Relaxed structures: Pnma GdScO3(110) on P63/mmc WS2(0001)

1 cell of GdScO3(110) on 6 of WS2(0001), with [001] along [1-100]; the film is strained by +0.6% and −2.8% in the plane and +0.8% along its normal. The learned potential PET-MAD placed the film on the substrate, for up to three pairs of terminations. DFT then relaxed up to 6 Å on each side of the interface, with the rest of the substrate held and the rest of the film rigid, and the same atoms of each slab alone.

The interface (16 Gd, 48 O, 48 S, 16 Sc and 24 W atoms), relaxed in r2SCAN+rVV10:
152
Lattice="0 5.4861 0 -9.5022 0 0 0 0 56" pbc="T T F"
S -7.917 0.913 6.74
S -4.75 0.913 6.74
S -1.582 0.913 6.74
S -9.501 3.656 6.74
S -6.334 3.656 6.74
S -3.166 3.656 6.74
W -6.335 1.827 8.302
W -3.168 1.827 8.302
W -0.001 1.827 8.302
W -7.919 4.57 8.302
W -4.752 4.57 8.302
W -1.584 4.57 8.302
S -7.918 0.914 9.864
S -4.751 0.914 9.864
S -1.584 0.914 9.864
S -6.335 3.657 9.864
S -3.167 3.657 9.864
S 0 3.657 9.864
S -6.335 1.829 12.917
S -3.167 1.829 12.917
S 0 1.829 12.917
S -7.918 4.572 12.917
S -4.751 4.572 12.917
S -1.584 4.572 12.917
W -7.918 0.914 14.478
W -4.751 0.914 14.478
W -1.584 0.914 14.478
W -6.335 3.657 14.478
W -3.167 3.657 14.478
W 0 3.657 14.478
S -6.335 1.829 16.04
S -3.167 1.829 16.04
S 0 1.829 16.04
S -7.918 4.572 16.04
S -4.751 4.572 16.04
S -1.584 4.572 16.04
S -7.918 0.914 19.126
S -4.751 0.914 19.126
S -1.584 0.914 19.126
S -6.335 3.657 19.126
S -3.167 3.657 19.126
S 0 3.657 19.126
W -6.335 1.829 20.688
W -3.167 1.829 20.688
W 0 1.829 20.688
W -7.918 4.572 20.688
W -4.751 4.572 20.688
W -1.584 4.572 20.688
S -7.918 0.914 22.25
S -4.751 0.914 22.25
S -1.584 0.914 22.25
S -6.335 3.657 22.25
S -3.167 3.657 22.25
S 0 3.657 22.25
S -3.154 1.844 25.337
S -9.47 1.85 25.347
S -4.739 4.585 25.345
S -1.556 4.587 25.338
S -6.321 1.842 25.354
S -7.894 4.586 25.352
W -7.896 0.922 26.92
W -4.738 0.923 26.909
W -1.56 0.934 26.89
W -9.476 3.68 26.918
W -6.315 3.669 26.919
W -3.148 3.681 26.898
S -3.157 1.849 28.44
S -6.313 1.837 28.491
S -9.477 1.851 28.472
S -7.893 4.581 28.489
S -4.725 4.587 28.485
S -1.57 4.59 28.463
Gd -1.828 0.902 30.949
O -9.345 5.357 31.046
O -1.632 3.027 31.095
O -3.984 1.601 31.478
Sc -3.414 3.399 32.105
Sc -7.976 0.705 32.163
O -2.29 5.207 32.744
Gd -0.407 3.769 32.876
O -5.036 4.256 32.894
O -9.438 1.553 33.279
O -6.65 1.721 33.31
O -7.88 4.671 33.358
Gd -4.592 0.824 33.501
O -2.636 2.544 33.764
Sc -6.377 3.53 34.261
Sc -1.604 0.855 34.431
O -0.601 4.662 34.997
O -3.306 0.173 35.331
Gd -8.075 0.751 35.252
O -4.965 2.519 35.493
O -6.086 5.226 35.553
O -7.752 2.907 35.755
Gd -2.975 3.507 35.841
O -0.99 1.912 36.072
Sc -4.709 0.849 36.689
Sc -9.46 3.59 36.69
O -8.411 5.298 37.306
Gd -6.476 3.685 37.574
O -1.684 4.285 37.616
O -3.282 1.906 37.827
O -4.493 4.619 37.88
Gd -1.302 0.927 38.139
O -6.064 1.565 38.117
O -8.863 2.535 38.413
Sc -7.82 0.85 39.03
Sc -3.069 3.59 39.032
O -6.775 4.65 39.653
O -0.075 0.135 39.948
Gd -4.839 0.765 39.923
O -1.644 2.563 40.187
O -2.858 5.274 40.236
O -4.454 2.896 40.451
Gd -9.163 3.498 40.49
O -7.232 1.885 40.758
Sc -1.431 0.849 41.374
Sc -6.181 3.59 41.375
O -5.133 5.298 41.991
Gd -3.198 3.685 42.259
O -7.908 4.285 42.301
O -0.004 1.906 42.512
O -1.215 4.619 42.565
Gd -7.526 0.927 42.824
O -2.785 1.565 42.802
O -5.585 2.535 43.098
Sc -4.542 0.85 43.715
Sc -9.293 3.59 43.717
O -3.482 4.647 44.283
Gd -1.518 0.772 44.549
O -6.274 0.132 44.605
O -7.89 2.478 44.82
O -9.062 5.29 44.875
O -1.168 2.886 45.099
Gd -5.955 3.492 45.112
O -3.921 1.913 45.407
Sc -2.907 3.599 45.933
Sc -7.642 0.784 46.119
O -1.859 5.29 46.587
Gd -9.431 3.553 46.914
O -6.13 1.917 47.033
O -4.609 4.349 47.025
O -7.414 4.454 47.077
Gd -4.112 1.044 47.511
O -8.99 1.526 47.482
O -2.257 2.473 47.648
Sc -6.019 3.471 48.193
Sc -1.116 0.648 48.253
O -0.577 4.322 48.907
O -2.911 0.265 49.238
O -4.634 2.692 49.32
Gd -2.695 3.663 49.39

The strained slab of Pnma GdScO3(110) alone (16 Gd, 48 O and 16 Sc atoms), relaxed in r2SCAN+rVV10:
80
Lattice="0 5.4861 0 -9.5022 0 0 0 0 32" pbc="T T F"
Gd -1.824 0.924 6.743
O -9.354 5.411 6.834
O -1.626 3.042 6.883
O -3.96 1.61 7.253
Sc -3.401 3.408 7.901
Sc -7.985 0.728 7.958
O -2.277 5.235 8.529
Gd -0.402 3.794 8.66
O -5.02 4.269 8.694
O -9.433 1.579 9.089
O -6.639 1.737 9.102
O -7.875 4.687 9.144
Gd -4.585 0.839 9.288
O -2.633 2.561 9.56
Sc -6.374 3.546 10.055
Sc -1.598 0.873 10.23
O -0.598 4.676 10.789
Gd -8.068 0.767 11.047
O -3.306 0.189 11.121
O -4.963 2.535 11.29
O -6.085 5.24 11.349
O -7.748 2.923 11.552
Gd -2.976 3.523 11.637
O -0.991 1.927 11.873
Sc -4.708 0.865 12.484
Sc -9.459 3.606 12.485
O -8.41 5.314 13.101
Gd -6.475 3.701 13.369
O -1.683 4.301 13.411
O -3.281 1.922 13.622
O -4.492 4.635 13.675
Gd -1.301 0.944 13.934
O -6.063 1.581 13.913
O -8.862 2.551 14.208
Sc -7.819 0.866 14.825
Sc -3.068 3.606 14.827
O -6.774 4.666 15.448
O -0.075 0.15 15.743
Gd -4.838 0.781 15.719
O -1.643 2.579 15.982
O -2.857 5.29 16.032
O -4.453 2.912 16.247
Gd -9.162 3.514 16.285
O -7.232 1.901 16.553
Sc -1.43 0.865 17.169
Sc -6.181 3.606 17.17
O -5.132 5.314 17.786
Gd -3.197 3.701 18.054
O -7.908 4.301 18.096
O -0.003 1.922 18.307
O -1.214 4.635 18.36
Gd -7.525 0.944 18.619
O -2.785 1.581 18.598
O -5.584 2.551 18.893
Sc -4.541 0.866 19.51
Sc -9.292 3.606 19.512
O -3.481 4.663 20.078
Gd -1.517 0.788 20.344
O -6.273 0.148 20.4
O -7.889 2.494 20.615
O -9.061 5.306 20.67
O -1.167 2.902 20.895
Gd -5.954 3.508 20.907
O -3.92 1.929 21.202
Sc -2.906 3.615 21.729
Sc -7.642 0.8 21.914
O -1.858 5.306 22.382
Gd -9.43 3.569 22.71
O -6.129 1.933 22.828
O -4.609 4.365 22.82
O -7.413 4.47 22.872
Gd -4.111 1.06 23.306
O -8.989 1.542 23.277
O -2.256 2.489 23.443
Sc -1.115 0.664 24.048
Sc -6.018 3.487 23.988
O -0.576 4.338 24.702
O -2.91 0.281 25.034
O -4.633 2.708 25.115
Gd -2.694 3.679 25.185

The interface (16 Gd, 48 O, 48 S, 16 Sc and 24 W atoms), relaxed in r2SCAN+rVV10:
152
Lattice="0 5.4861 0 -9.5022 0 0 0 0 56" pbc="T T F"
S -7.917 0.913 6.66
S -4.75 0.913 6.66
S -1.582 0.913 6.66
S -9.501 3.656 6.66
S -6.334 3.656 6.66
S -3.166 3.656 6.66
W -6.335 1.827 8.221
W -3.168 1.827 8.221
W -0.001 1.827 8.221
W -7.919 4.57 8.221
W -4.752 4.57 8.221
W -1.584 4.57 8.221
S -7.918 0.914 9.784
S -4.751 0.914 9.784
S -1.584 0.914 9.784
S -6.335 3.657 9.784
S -3.167 3.657 9.784
S 0 3.657 9.784
S -6.335 1.829 12.836
S -3.167 1.829 12.836
S 0 1.829 12.836
S -7.918 4.572 12.836
S -4.751 4.572 12.836
S -1.584 4.572 12.836
W -7.918 0.914 14.398
W -4.751 0.914 14.398
W -1.584 0.914 14.398
W -6.335 3.657 14.398
W -3.167 3.657 14.398
W 0 3.657 14.398
S -6.335 1.829 15.96
S -3.167 1.829 15.96
S 0 1.829 15.96
S -7.918 4.572 15.96
S -4.751 4.572 15.96
S -1.584 4.572 15.96
S -7.918 0.914 19.046
S -4.751 0.914 19.046
S -1.584 0.914 19.046
S -6.335 3.657 19.046
S -3.167 3.657 19.046
S 0 3.657 19.046
W -6.335 1.829 20.608
W -3.167 1.829 20.608
W 0 1.829 20.608
W -7.918 4.572 20.608
W -4.751 4.572 20.608
W -1.584 4.572 20.608
S -7.918 0.914 22.17
S -4.751 0.914 22.17
S -1.584 0.914 22.17
S -6.335 3.657 22.17
S -3.167 3.657 22.17
S 0 3.657 22.17
S -9.498 1.821 25.247
S -7.919 4.575 25.246
S -6.326 1.831 25.251
S -3.164 1.823 25.252
S -4.739 4.579 25.261
S -1.582 4.561 25.253
W -7.914 0.92 26.816
W -4.744 0.925 26.828
W -1.579 0.906 26.811
W -9.501 3.645 26.811
W -3.158 3.644 26.819
W -6.333 3.664 26.803
S -6.332 1.847 28.376
S -3.148 1.818 28.385
S -0.002 1.818 28.38
S -7.931 4.574 28.358
S -4.736 4.573 28.379
S -1.576 4.561 28.387
O -6.541 0.313 30.667
Gd -6.253 3.715 31.01
O -8.32 2.941 31.054
O -4.285 2.451 31.2
Sc -7.834 1.14 31.822
Sc -3.145 3.819 31.982
O -1.695 5.162 32.3
O -4.805 4.571 32.745
Gd -9.485 3.737 32.823
O -6.529 2.174 33.017
Gd -4.54 1.26 33.135
O -7.615 4.911 33.13
O -9.28 1.602 33.287
O -2.514 2.627 33.446
Sc -1.496 0.87 34.048
Sc -6.195 3.842 34.209
O -0.474 4.76 34.837
O -3.237 0.265 34.976
Gd -8.018 0.926 35.064
O -4.791 2.678 35.251
O -6.005 5.435 35.444
O -7.6 3.085 35.54
Gd -2.765 3.619 35.605
O -0.859 2.023 35.838
Sc -4.565 0.982 36.484
Sc -9.315 3.723 36.485
O -8.267 5.431 37.101
Gd -6.332 3.818 37.369
O -1.54 4.418 37.411
O -3.137 2.039 37.622
O -4.349 4.752 37.675
Gd -1.157 1.06 37.933
O -5.919 1.698 37.912
O -8.718 2.668 38.208
Sc -7.676 0.983 38.825
Sc -2.924 3.723 38.827
O -6.631 4.783 39.448
O -9.433 0.268 39.743
Gd -4.694 0.898 39.718
O -1.5 2.696 39.982
O -2.714 5.407 40.031
O -4.309 3.029 40.246
Gd -9.019 3.631 40.285
O -7.088 2.018 40.553
Sc -1.286 0.982 41.169
Sc -6.037 3.723 41.17
O -4.989 5.431 41.786
Gd -3.054 3.818 42.054
O -7.764 4.418 42.096
O -9.362 2.039 42.307
O -1.071 4.752 42.36
Gd -7.381 1.06 42.618
O -2.641 1.698 42.597
O -5.44 2.668 42.893
Sc -4.398 0.983 43.51
Sc -9.149 3.723 43.512
O -3.321 4.756 44.115
O -6.144 0.3 44.396
Gd -1.455 0.872 44.373
O -7.678 2.685 44.517
O -8.958 5.437 44.733
Gd -5.711 3.664 44.919
O -0.963 2.97 45.038
O -3.767 1.996 45.166
Sc -7.517 1.095 45.748
Sc -2.733 3.605 45.918
O -1.692 5.365 46.507
O -4.46 4.362 46.65
Gd -9.19 4.044 46.826
O -6.099 2.13 46.866
O -7.206 4.883 46.939
Gd -4.235 0.98 47.165
O -8.868 1.915 47.232
O -2.559 2.4 47.683
Sc -1.043 1.111 47.937
Sc -5.884 3.878 48.178
O -9.387 5.263 48.745
O -5.388 0.2 48.896
Gd -7.393 1.041 48.861
O -7.021 2.992 49.444

The strained slab of Pnma GdScO3(110) alone (16 Gd, 48 O and 16 Sc atoms), relaxed in r2SCAN+rVV10:
80
Lattice="0 5.4861 0 -9.5022 0 0 0 0 32" pbc="T T F"
O -6.631 0.291 6.557
O -8.349 2.943 7.045
Gd -6.311 3.757 7.064
O -4.32 2.49 7.207
Sc -7.845 1.137 7.774
Sc -3.176 3.827 8.015
O -1.71 5.155 8.308
Gd -9.5 3.725 8.815
O -4.832 4.598 8.766
O -6.549 2.155 9.029
O -7.61 4.886 9.086
Gd -4.548 1.277 9.155
O -9.289 1.587 9.278
O -2.53 2.621 9.462
Sc -1.502 0.862 10.051
Sc -6.212 3.836 10.218
O -0.47 4.757 10.836
O -3.245 0.261 10.987
Gd -8.025 0.925 11.051
O -4.8 2.676 11.254
O -6.018 5.431 11.448
O -7.608 3.079 11.548
Gd -2.774 3.615 11.617
O -0.867 2.021 11.842
Sc -4.573 0.981 12.489
Sc -9.324 3.722 12.489
O -8.275 5.43 13.106
Gd -6.34 3.817 13.373
O -1.548 4.417 13.415
O -3.146 2.038 13.627
O -4.357 4.751 13.68
Gd -1.166 1.06 13.938
O -5.928 1.697 13.917
O -8.727 2.667 14.212
Sc -7.684 0.982 14.83
Sc -2.933 3.722 14.832
O -6.639 4.782 15.452
O -9.442 0.267 15.748
Gd -4.703 0.897 15.723
O -1.508 2.696 15.987
O -2.722 5.406 16.036
O -4.318 3.028 16.251
Gd -9.027 3.63 16.29
O -7.096 2.018 16.558
Sc -1.295 0.981 17.174
Sc -6.046 3.722 17.174
O -4.997 5.43 17.791
Gd -3.062 3.817 18.058
O -7.772 4.417 18.1
O -9.37 2.038 18.312
O -1.079 4.751 18.364
Gd -7.39 1.06 18.623
O -2.65 1.697 18.602
O -5.449 2.667 18.897
Sc -4.406 0.982 19.515
Sc -9.157 3.722 19.517
O -3.329 4.755 20.12
O -6.153 0.299 20.401
Gd -1.463 0.871 20.378
O -7.687 2.684 20.522
O -8.966 5.436 20.738
Gd -5.72 3.663 20.924
O -0.972 2.969 21.043
O -3.775 1.995 21.171
Sc -7.525 1.093 21.752
Sc -2.742 3.604 21.922
O -1.7 5.364 22.511
O -4.468 4.361 22.654
Gd -9.198 4.043 22.831
O -6.108 2.129 22.87
O -7.214 4.882 22.943
Gd -4.244 0.978 23.17
O -8.876 1.914 23.236
O -2.568 2.399 23.687
Sc -1.051 1.11 23.942
Sc -5.893 3.877 24.182
O -9.396 5.262 24.749
O -5.396 0.199 24.901
Gd -7.402 1.04 24.865
O -7.029 2.991 25.448
